Relaxed structures from a DFT study of the bcc Mo(110) / Os2Al3-type Ru2Al3(110) junction

They can include metastable forms and reference structures, such as a clean host or a free molecule. Learned potentials proposed many of the starting structures, and made any amorphous part.

The stack (45 Al, 65 Mo and 30 Ru atoms), relaxed in r2SCAN under constraints:
140
Lattice="4.4038 0 0 -2.2019 20.9545 0 0 0 33" pbc="T T F"
Mo 2.202 0 6.5
Mo 0 1.612 6.5
Mo 2.202 3.224 6.5
Mo 0 4.836 6.5
Mo 2.202 6.448 6.5
Mo 0 8.059 6.5
Mo 2.202 9.671 6.5
Mo 0 11.283 6.5
Mo 2.202 12.895 6.5
Mo 0 14.507 6.5
Mo 2.202 16.119 6.5
Mo 0 17.731 6.5
Mo 2.202 19.343 6.5
Mo 0 0 8.723
Mo 2.202 1.612 8.723
Mo 0 3.224 8.723
Mo 2.202 4.836 8.723
Mo 0 6.448 8.723
Mo 2.202 8.059 8.723
Mo 0 9.671 8.723
Mo 2.202 11.283 8.723
Mo 0 12.895 8.723
Mo 2.202 14.507 8.723
Mo 0 16.119 8.723
Mo 2.202 17.731 8.723
Mo 0 19.343 8.723
Mo 2.201 0.015 10.929
Mo 0 1.608 10.926
Mo 2.201 3.228 10.926
Mo 0 4.82 10.929
Mo 2.202 6.446 10.932
Mo 0 8.067 10.938
Mo 2.202 16.11 10.95
Mo 0 17.723 10.938
Mo 2.202 19.345 10.932
Mo 2.202 9.68 10.951
Mo 0 11.292 10.983
Mo 2.202 12.895 11
Mo 0.001 14.497 10.983
Mo -0.002 0.02 13.127
Mo 2.202 1.619 13.142
Mo -0.002 3.216 13.142
Mo 2.202 4.815 13.127
Mo 2.201 8.04 13.133
Mo 2.202 17.752 13.131
Mo 0 6.404 13.16
Mo 0.001 9.65 13.169
Mo 2.202 11.301 13.243
Mo 2.203 14.489 13.245
Mo 0 16.142 13.165
Mo -0.001 19.386 13.16
Mo 0 12.894 13.261
Mo 2.2 0.063 15.305
Mo -0.001 4.769 15.305
Mo -0.002 7.851 15.316
Mo 2.204 9.417 15.325
Mo 2.202 16.374 15.32
Mo 0.001 17.936 15.316
Mo 0 1.635 15.388
Mo 2.2 3.198 15.388
Mo 2.202 6.31 15.402
Mo 2.2 19.479 15.402
Mo -0.001 11.033 15.456
Mo 2.202 12.918 15.531
Mo 0.004 14.753 15.46
Ru -0.004 0.185 17.569
Al 2.198 1.543 17.563
Al -0.003 3.286 17.563
Ru 2.199 4.644 17.569
Ru 2.196 7.642 17.597
Ru 2.197 18.14 17.595
Al -0.004 6.115 17.683
Al -0.006 8.923 17.678
Al 2.194 10.346 17.737
Al 2.193 15.428 17.724
Al -0.007 16.858 17.677
Al -0.004 19.668 17.682
Ru -0.008 11.566 17.885
Ru -0.009 14.21 17.884
Al 2.193 12.888 18.142
Ru 2.197 0.396 19.792
Al -0.005 1.623 19.783
Al 2.197 3.204 19.783
Ru -0.005 4.431 19.793
Ru -0.006 18.309 19.85
Al 2.197 5.964 19.864
Ru -0.006 7.471 19.852
Al 2.196 8.683 19.918
Al 2.196 17.096 19.913
Al 2.196 19.817 19.862
Al -0.007 10.162 19.979
Ru 2.195 11.379 20.036
Ru 2.195 14.403 20.032
Al -0.007 15.618 19.978
Al -0.007 12.89 20.131
Ru -0.005 0.425 22.038
Al 2.196 1.654 22.034
Al -0.005 3.171 22.034
Ru 2.197 4.4 22.039
Al -0.006 5.895 22.048
Al -0.006 19.885 22.047
Ru 2.196 7.384 22.081
Al -0.006 8.609 22.11
Ru -0.007 14.394 22.15
Al -0.006 17.172 22.109
Ru 2.196 18.396 22.08
Al 2.196 10.131 22.156
Ru -0.006 11.387 22.15
Al 2.195 12.891 22.167
Al 2.195 15.65 22.154
Ru 2.196 0.408 24.276
Al -0.006 1.647 24.276
Al 2.196 3.179 24.276
Ru -0.006 4.418 24.276
Al 2.196 5.905 24.276
Ru -0.006 7.393 24.276
Al 2.196 8.632 24.276
Al -0.006 10.164 24.276
Ru 2.196 11.403 24.276
Al -0.006 12.89 24.276
Ru 2.196 14.378 24.276
Al -0.006 15.617 24.276
Al 2.196 17.148 24.276
Ru -0.006 18.387 24.276
Al 2.196 19.875 24.276
Ru -0.006 0.408 26.461
Al 2.196 1.647 26.461
Al -0.006 3.179 26.461
Ru 2.196 4.418 26.461
Al -0.006 5.905 26.461
Ru 2.196 7.393 26.461
Al -0.006 8.632 26.461
Al 2.196 10.164 26.461
Ru -0.006 11.403 26.461
Al 2.196 12.89 26.461
Ru -0.006 14.378 26.461
Al 2.196 15.617 26.461
Al -0.006 17.148 26.461
Ru 2.196 18.387 26.461
Al -0.006 19.875 26.461

The stack (45 Al, 65 Mo and 30 Ru atoms), relaxed in r2SCAN under constraints:
140
Lattice="4.4038 0 0 -2.2019 20.9545 0 0 0 33" pbc="T T F"
Mo 2.202 0 6.5
Mo 0 1.612 6.5
Mo 2.202 3.224 6.5
Mo 0 4.836 6.5
Mo 2.202 6.448 6.5
Mo 0 8.059 6.5
Mo 2.202 9.671 6.5
Mo 0 11.283 6.5
Mo 2.202 12.895 6.5
Mo 0 14.507 6.5
Mo 2.202 16.119 6.5
Mo 0 17.731 6.5
Mo 2.202 19.343 6.5
Mo 0 0 8.723
Mo 2.202 1.612 8.723
Mo 0 3.224 8.723
Mo 2.202 4.836 8.723
Mo 0 6.448 8.723
Mo 2.202 8.059 8.723
Mo 0 9.671 8.723
Mo 2.202 11.283 8.723
Mo 0 12.895 8.723
Mo 2.202 14.507 8.723
Mo 0 16.119 8.723
Mo 2.202 17.731 8.723
Mo 0 19.343 8.723
Mo -0.001 1.616 10.922
Mo 2.202 3.214 10.923
Mo 0 4.836 10.921
Mo 2.201 6.457 10.923
Mo 0.001 8.056 10.922
Mo 2.202 9.685 10.935
Mo 0 11.283 10.949
Mo 2.202 19.343 10.949
Mo 0 20.94 10.934
Mo 2.202 12.905 10.979
Mo -0.001 14.51 10.992
Mo 2.203 16.116 10.992
Mo -0.001 17.721 10.979
Mo 0 0.03 13.148
Mo 2.201 1.645 13.128
Mo 0 3.241 13.115
Mo 2.201 4.836 13.148
Mo -0.001 6.43 13.115
Mo 2.203 8.026 13.128
Mo -0.001 9.641 13.147
Mo 2.201 11.25 13.158
Mo 0.001 12.882 13.25
Mo 0 19.376 13.158
Mo 2.2 14.523 13.251
Mo 0.001 16.102 13.251
Mo 2.201 17.744 13.25
Mo -0.001 1.771 15.332
Mo 2.202 3.307 15.31
Mo 2.2 6.365 15.31
Mo 0 7.901 15.332
Mo -0.002 11.061 15.325
Mo 2.202 19.565 15.325
Mo 2.202 0.184 15.39
Mo -0.001 4.836 15.396
Mo 2.201 9.488 15.39
Mo -0.003 14.221 15.438
Mo 2.204 16.404 15.438
Mo 2.203 12.692 15.454
Mo -0.001 17.934 15.454
Al -0.002 0.358 17.569
Al 2.2 1.99 17.59
Ru -0.001 3.334 17.558
Ru -0.002 6.338 17.558
Al 2.2 7.682 17.59
Al -0.002 9.313 17.569
Ru 2.2 10.616 17.642
Ru -0.002 20.01 17.642
Al 2.2 4.836 17.676
Al -0.003 12.028 17.811
Ru 2.198 13.479 17.798
Ru -0.003 17.147 17.798
Al 2.2 18.598 17.81
Al -0.004 14.65 17.97
Al 2.198 15.976 17.97
Al 2.2 0.535 19.83
Al -0.002 2.071 19.806
Ru 2.2 3.302 19.788
Al -0.002 4.836 19.832
Ru 2.2 6.37 19.789
Al -0.002 7.6 19.806
Al 2.2 9.137 19.83
Ru -0.002 10.348 19.855
Ru 2.2 20.277 19.855
Al 2.199 11.853 19.963
Ru -0.003 13.311 20.006
Ru 2.199 17.314 20.006
Al -0.003 18.773 19.963
Al 2.199 14.549 20.079
Al -0.003 16.076 20.079
Al 2.2 2.11 22.048
Ru -0.002 3.337 22.035
Al 2.2 4.836 22.022
Ru -0.002 6.334 22.035
Al 2.2 7.562 22.048
Al -0.002 0.598 22.061
Al -0.002 9.073 22.061
Ru 2.2 10.309 22.069
Al -0.002 11.789 22.12
Ru 2.2 13.276 22.146
Ru -0.002 17.35 22.146
Al 2.2 18.836 22.12
Ru -0.002 20.317 22.069
Al -0.002 14.527 22.164
Al 2.2 16.099 22.164
Al 2.2 0.577 24.27
Al -0.002 2.109 24.27
Ru 2.2 3.348 24.27
Al -0.002 4.836 24.27
Ru 2.2 6.323 24.27
Al -0.002 7.562 24.27
Al 2.2 9.094 24.27
Ru -0.002 10.333 24.27
Al 2.2 11.821 24.27
Ru -0.002 13.308 24.27
Al 2.2 14.547 24.27
Al -0.002 16.079 24.27
Ru 2.2 17.318 24.27
Al -0.002 18.805 24.27
Ru 2.2 20.293 24.27
Al -0.002 0.577 26.454
Al 2.2 2.109 26.454
Ru -0.002 3.348 26.454
Al 2.2 4.836 26.454
Ru -0.002 6.323 26.454
Al 2.2 7.562 26.454
Al -0.002 9.094 26.454
Ru 2.2 10.333 26.454
Al -0.002 11.821 26.454
Ru 2.2 13.308 26.454
Al -0.002 14.547 26.454
Al 2.2 16.079 26.454
Ru -0.002 17.318 26.454
Al 2.2 18.805 26.454
Ru -0.002 20.293 26.454

The stack (45 Al, 65 Mo and 30 Ru atoms), relaxed in r2SCAN under constraints:
140
Lattice="4.4038 0 0 -2.2019 20.9545 0 0 0 33" pbc="T T F"
Mo 2.202 0 6.5
Mo 0 1.612 6.5
Mo 2.202 3.224 6.5
Mo 0 4.836 6.5
Mo 2.202 6.448 6.5
Mo 0 8.059 6.5
Mo 2.202 9.671 6.5
Mo 0 11.283 6.5
Mo 2.202 12.895 6.5
Mo 0 14.507 6.5
Mo 2.202 16.119 6.5
Mo 0 17.731 6.5
Mo 2.202 19.343 6.5
Mo 0 0 8.723
Mo 2.202 1.612 8.723
Mo 0 3.224 8.723
Mo 2.202 4.836 8.723
Mo 0 6.448 8.723
Mo 2.202 8.059 8.723
Mo 0 9.671 8.723
Mo 2.202 11.283 8.723
Mo 0 12.895 8.723
Mo 2.202 14.507 8.723
Mo 0 16.119 8.723
Mo 2.202 17.731 8.723
Mo 0 19.343 8.723
Mo -0.002 4.826 10.943
Mo 2.214 6.443 10.949
Mo 0.025 8.064 10.941
Mo 2.232 9.664 10.933
Mo 0.03 11.289 10.933
Mo 2.229 12.888 10.94
Mo 0.014 14.51 10.947
Mo 2.202 16.128 10.941
Mo 2.163 0 10.956
Mo -0.034 1.608 10.96
Mo 2.18 3.219 10.958
Mo -0.017 17.735 10.957
Mo 2.169 19.345 10.959
Mo 2.257 8.075 13.144
Mo 0.059 9.666 13.148
Mo 2.261 11.287 13.147
Mo 0.059 12.878 13.142
Mo 0.012 16.102 13.149
Mo 2.113 1.611 13.197
Mo -0.052 3.236 13.19
Mo 2.208 4.852 13.151
Mo 0.023 6.459 13.18
Mo 2.231 14.492 13.177
Mo 2.159 17.715 13.188
Mo -0.084 19.341 13.193
Mo 2.115 20.952 13.174
Mo 0.007 4.957 15.338
Mo 0.102 8.089 15.314
Mo 2.308 12.869 15.311
Mo 2.221 15.993 15.333
Mo 2.09 3.312 15.4
Mo 2.256 6.531 15.405
Mo 2.306 9.692 15.377
Mo 0.105 11.269 15.375
Mo 0.063 14.425 15.404
Mo -0.094 17.633 15.398
Mo -0.177 20.952 15.35
Mo -0.163 1.664 15.465
Mo 2.05 19.268 15.455
Ru 2.541 8.278 17.576
Al 0.32 9.634 17.556
Al 2.521 11.343 17.557
Ru 0.336 12.701 17.572
Ru 0.501 15.659 17.642
Al 0.602 4.086 17.748
Ru 2.724 5.329 17.651
Al 0.401 6.832 17.727
Al 2.592 14.152 17.719
Al -1.624 16.908 17.735
Ru 0.717 1.429 17.758
Al 2.888 2.674 17.805
Al 0.666 18.328 17.801
Ru -1.496 19.573 17.752
Al 2.951 0.024 17.885
Ru 0.435 8.492 19.8
Al 2.636 9.715 19.783
Al 0.433 11.272 19.781
Ru 2.635 12.496 19.796
Al 2.77 4.243 19.945
Ru 0.543 5.466 19.881
Al 2.688 6.965 19.881
Al 0.481 14.024 19.874
Ru 2.738 15.525 19.874
Al 0.562 16.747 19.938
Al 0.637 0.019 20.01
Ru 2.838 1.497 19.969
Al 0.61 2.733 19.961
Al -1.598 18.259 19.954
Ru 0.63 19.496 19.965
Ru 2.69 8.51 22.032
Al 0.488 9.741 22.032
Al 2.69 11.25 22.031
Ru 0.488 12.481 22.031
Al 2.711 13.974 22.049
Al 2.776 0.017 22.135
Ru 0.573 1.506 22.115
Al 2.764 2.753 22.122
Al 0.546 4.289 22.102
Ru 2.738 5.527 22.081
Al 0.512 7.017 22.053
Ru 0.533 15.465 22.077
Al -1.659 16.701 22.098
Al 0.56 18.236 22.119
Ru -1.631 19.483 22.112
Al 0.532 0.018 24.257
Ru 2.734 1.505 24.257
Al 0.532 2.744 24.257
Al 2.734 4.276 24.257
Ru 0.532 5.515 24.257
Al 2.734 7.003 24.257
Ru 0.532 8.49 24.257
Al 2.734 9.729 24.257
Al 0.532 11.261 24.257
Ru 2.734 12.5 24.257
Al 0.532 13.987 24.257
Ru 2.734 15.475 24.257
Al 0.532 16.714 24.257
Al -1.669 18.246 24.257
Ru 0.532 19.485 24.257
Al 2.734 0.018 26.442
Ru 0.532 1.505 26.442
Al 2.734 2.744 26.442
Al 0.532 4.276 26.442
Ru 2.734 5.515 26.442
Al 0.532 7.003 26.442
Ru 2.734 8.49 26.442
Al 0.532 9.729 26.442
Al 2.734 11.261 26.442
Ru 0.532 12.5 26.442
Al 2.734 13.987 26.442
Ru 0.532 15.475 26.442
Al -1.669 16.714 26.442
Al 0.532 18.246 26.442
Ru -1.669 19.485 26.442

The stack (45 Al, 66 Mo and 30 Ru atoms), relaxed in r2SCAN under constraints:
141
Lattice="4.4038 0 0 -2.2019 20.9545 0 0 0 33" pbc="T T F"
Mo 2.202 0 6.5
Mo 0 1.612 6.5
Mo 2.202 3.224 6.5
Mo 0 4.836 6.5
Mo 2.202 6.448 6.5
Mo 0 8.059 6.5
Mo 2.202 9.671 6.5
Mo 0 11.283 6.5
Mo 2.202 12.895 6.5
Mo 0 14.507 6.5
Mo 2.202 16.119 6.5
Mo 0 17.731 6.5
Mo 2.202 19.343 6.5
Mo 0 0 8.723
Mo 2.202 1.612 8.723
Mo 0 3.224 8.723
Mo 2.202 4.836 8.723
Mo 0 6.448 8.723
Mo 2.202 8.059 8.723
Mo 0 9.671 8.723
Mo 2.202 11.283 8.723
Mo 0 12.895 8.723
Mo 2.202 14.507 8.723
Mo 0 16.119 8.723
Mo 2.202 17.731 8.723
Mo 0 19.343 8.723
Mo -0.036 1.614 10.933
Mo 2.237 12.893 10.933
Mo 0.024 14.519 10.923
Mo 2.214 16.116 10.927
Mo 0 17.731 10.923
Mo 2.19 19.346 10.927
Mo -0.024 20.942 10.923
Mo 2.16 3.217 10.951
Mo -0.041 4.837 10.968
Mo 2.181 6.452 10.982
Mo 0.02 8.055 10.982
Mo 2.243 9.67 10.968
Mo 0.041 11.289 10.951
Mo 2.118 1.536 13.148
Mo 0.083 12.971 13.148
Mo 2.254 14.574 13.135
Mo 0.02 16.151 13.13
Mo -0.021 19.311 13.129
Mo 2.149 20.888 13.135
Mo -0.114 3.128 13.161
Mo 2.074 4.727 13.197
Mo -0.065 6.447 13.226
Mo 2.267 8.06 13.226
Mo 0.128 9.78 13.197
Mo 2.315 11.379 13.161
Mo 2.202 17.731 13.166
Mo -0.131 1.327 15.407
Mo 1.98 2.854 15.403
Mo 0.221 11.654 15.403
Mo 2.333 13.181 15.407
Mo 0.075 14.709 15.366
Mo 2.234 16.227 15.35
Mo 0 17.731 15.431
Mo 2.169 19.235 15.35
Mo -0.075 20.753 15.366
Mo -0.429 4.364 15.523
Mo 1.496 5.827 15.544
Mo 0.707 8.68 15.545
Mo 2.631 10.143 15.522
Mo 3.303 7.255 15.83
Ru 0.019 16.232 17.623
Ru -0.022 19.231 17.623
Al 2.155 1.177 17.665
Ru -0.046 2.485 17.707
Ru 2.245 12.024 17.708
Al 0.044 13.331 17.666
Al 2.231 14.912 17.655
Al 2.201 17.731 17.747
Al 2.17 20.55 17.655
Al 2.146 3.899 17.906
Ru -0.032 5.343 17.892
Ru 2.23 9.166 17.892
Al 0.053 10.61 17.907
Al 2.17 6.554 18.052
Al 0.029 7.956 18.053
Al -0.025 1.051 19.913
Ru 2.176 2.269 19.941
Ru 0.024 12.239 19.941
Al 2.224 13.457 19.913
Al 0.016 14.984 19.892
Ru 2.215 16.206 19.87
Al -0.001 17.731 19.905
Ru 2.187 19.257 19.87
Al -0.019 20.479 19.892
Al -0.03 3.769 20.04
Al 2.229 10.739 20.041
Ru 2.182 5.238 20.093
Al -0.011 6.477 20.142
Al 2.21 8.032 20.142
Ru 0.017 9.271 20.094
Al 2.191 1.009 22.147
Ru -0.012 2.246 22.15
Al 0.008 13.5 22.147
Al 2.208 15.01 22.131
Ru 0.005 16.237 22.118
Al 2.201 17.732 22.107
Ru -0.008 19.226 22.118
Al 2.193 20.453 22.131
Al 2.191 3.728 22.202
Ru -0.009 5.218 22.226
Al 2.197 6.471 22.238
Al 0.002 8.037 22.238
Ru 2.208 9.291 22.226
Al 0.008 10.78 22.203
Ru 2.212 12.262 22.15
Al -0.001 1.035 24.351
Ru 2.201 2.274 24.351
Al -0.001 3.762 24.351
Ru 2.201 5.25 24.351
Al -0.001 6.488 24.351
Al 2.201 8.02 24.351
Ru -0.001 9.259 24.351
Al 2.201 10.747 24.351
Ru -0.001 12.234 24.351
Al 2.201 13.473 24.351
Al -0.001 15.005 24.351
Ru 2.201 16.244 24.351
Al -0.001 17.732 24.351
Ru 2.201 19.219 24.351
Al -0.001 20.458 24.351
Al 2.201 1.035 26.535
Ru -0.001 2.274 26.535
Al 2.201 3.762 26.535
Ru -0.001 5.25 26.535
Al 2.201 6.488 26.535
Al -0.001 8.02 26.535
Ru 2.201 9.259 26.535
Al -0.001 10.747 26.535
Ru 2.201 12.234 26.535
Al -0.001 13.473 26.535
Al 2.201 15.005 26.535
Ru -0.001 16.244 26.535
Al 2.201 17.732 26.535
Ru -0.001 19.219 26.535
Al 2.201 20.458 26.535

One of the parted halves (65 Mo atoms), relaxed in r2SCAN with the first 26 atoms held:
65
Lattice="4.4038 0 0 -2.2019 20.9545 0 0 0 33" pbc="T T F"
Mo 2.202 0 6.5
Mo 0 1.612 6.5
Mo 2.202 3.224 6.5
Mo 0 4.836 6.5
Mo 2.202 6.448 6.5
Mo 0 8.059 6.5
Mo 2.202 9.671 6.5
Mo 0 11.283 6.5
Mo 2.202 12.895 6.5
Mo 0 14.507 6.5
Mo 2.202 16.119 6.5
Mo 0 17.731 6.5
Mo 2.202 19.343 6.5
Mo 0 0 8.723
Mo 2.202 1.612 8.723
Mo 0 3.224 8.723
Mo 2.202 4.836 8.723
Mo 0 6.448 8.723
Mo 2.202 8.059 8.723
Mo 0 9.671 8.723
Mo 2.202 11.283 8.723
Mo 0 12.895 8.723
Mo 2.202 14.507 8.723
Mo 0 16.119 8.723
Mo 2.202 17.731 8.723
Mo 0 19.343 8.723
Mo 2.202 0 10.948
Mo 0 1.612 10.948
Mo 2.202 3.224 10.948
Mo 0 4.836 10.948
Mo 2.202 6.447 10.948
Mo 0 8.059 10.948
Mo 2.202 9.672 10.948
Mo 0 11.283 10.948
Mo 2.202 12.896 10.948
Mo 0 14.507 10.948
Mo 2.202 16.119 10.948
Mo 0 17.73 10.948
Mo 2.202 19.343 10.948
Mo 0 0 13.184
Mo 2.202 1.612 13.184
Mo 0 3.224 13.184
Mo 2.202 4.836 13.184
Mo 0 6.448 13.184
Mo 2.202 8.059 13.184
Mo 0 9.671 13.183
Mo 2.202 11.284 13.184
Mo 0 12.896 13.183
Mo 2.202 14.508 13.184
Mo 0 16.119 13.184
Mo 2.202 17.731 13.184
Mo 0 19.342 13.184
Mo 2.203 0 15.296
Mo 0 1.611 15.296
Mo 2.202 3.223 15.296
Mo 0 4.836 15.296
Mo 2.201 6.448 15.296
Mo 0.001 8.06 15.296
Mo 2.202 9.672 15.296
Mo 0 11.283 15.296
Mo 2.203 12.894 15.296
Mo 0 14.506 15.296
Mo 2.202 16.119 15.295
Mo 0.001 17.732 15.296
Mo 2.202 19.344 15.296

One of the parted halves (45 Al and 30 Ru atoms), relaxed in r2SCAN with the first 30 atoms held:
75
Lattice="4.4038 0 0 -2.2019 20.9545 0 0 0 33" pbc="T T F"
Al 0.532 0.018 24.257
Ru 2.734 1.505 24.257
Al 0.532 2.744 24.257
Al 2.734 4.276 24.257
Ru 0.532 5.515 24.257
Al 2.734 7.003 24.257
Ru 0.532 8.49 24.257
Al 2.734 9.729 24.257
Al 0.532 11.261 24.257
Ru 2.734 12.5 24.257
Al 0.532 13.987 24.257
Ru 2.734 15.475 24.257
Al 0.532 16.714 24.257
Al -1.669 18.246 24.257
Ru 0.532 19.485 24.257
Al 2.734 0.018 26.442
Ru 0.532 1.505 26.442
Al 2.734 2.744 26.442
Al 0.532 4.276 26.442
Ru 2.734 5.515 26.442
Al 0.532 7.003 26.442
Ru 2.734 8.49 26.442
Al 0.532 9.729 26.442
Al 2.734 11.261 26.442
Ru 0.532 12.5 26.442
Al 2.734 13.987 26.442
Ru 0.532 15.475 26.442
Al -1.669 16.714 26.442
Al 0.532 18.246 26.442
Ru -1.669 19.485 26.442
Al 2.736 2.789 17.626
Al 0.534 4.232 17.626
Al 0.534 9.773 17.627
Al 2.736 11.217 17.627
Al -1.668 16.758 17.627
Al 0.533 18.202 17.626
Al 2.736 0.018 17.804
Ru 0.534 1.479 17.762
Ru 2.736 5.543 17.762
Al 0.534 7.003 17.804
Ru 2.735 8.464 17.762
Ru 0.534 12.527 17.761
Al 2.735 13.988 17.805
Ru 0.533 15.448 17.762
Ru -1.668 19.512 17.762
Al 0.533 0.018 19.906
Ru 2.735 1.531 19.907
Al 0.534 2.754 19.879
Al 2.735 4.267 19.879
Ru 0.533 5.489 19.907
Al 2.735 7.003 19.907
Ru 0.533 8.516 19.907
Al 2.735 9.738 19.88
Al 0.533 11.252 19.879
Ru 2.735 12.474 19.907
Al 0.533 13.987 19.906
Ru 2.735 15.501 19.908
Al 0.534 16.723 19.879
Al -1.669 18.237 19.879
Ru 0.533 19.459 19.907
Al 2.735 0.018 22.066
Ru 0.533 1.513 22.08
Al 2.735 2.749 22.08
Al 0.533 4.272 22.08
Ru 2.735 5.508 22.08
Al 0.533 7.003 22.066
Ru 2.735 8.497 22.08
Al 0.533 9.733 22.08
Al 2.735 11.257 22.081
Ru 0.533 12.493 22.08
Al 2.735 13.987 22.066
Ru 0.533 15.482 22.08
Al -1.669 16.718 22.081
Al 0.533 18.242 22.08
Ru -1.669 19.477 22.08
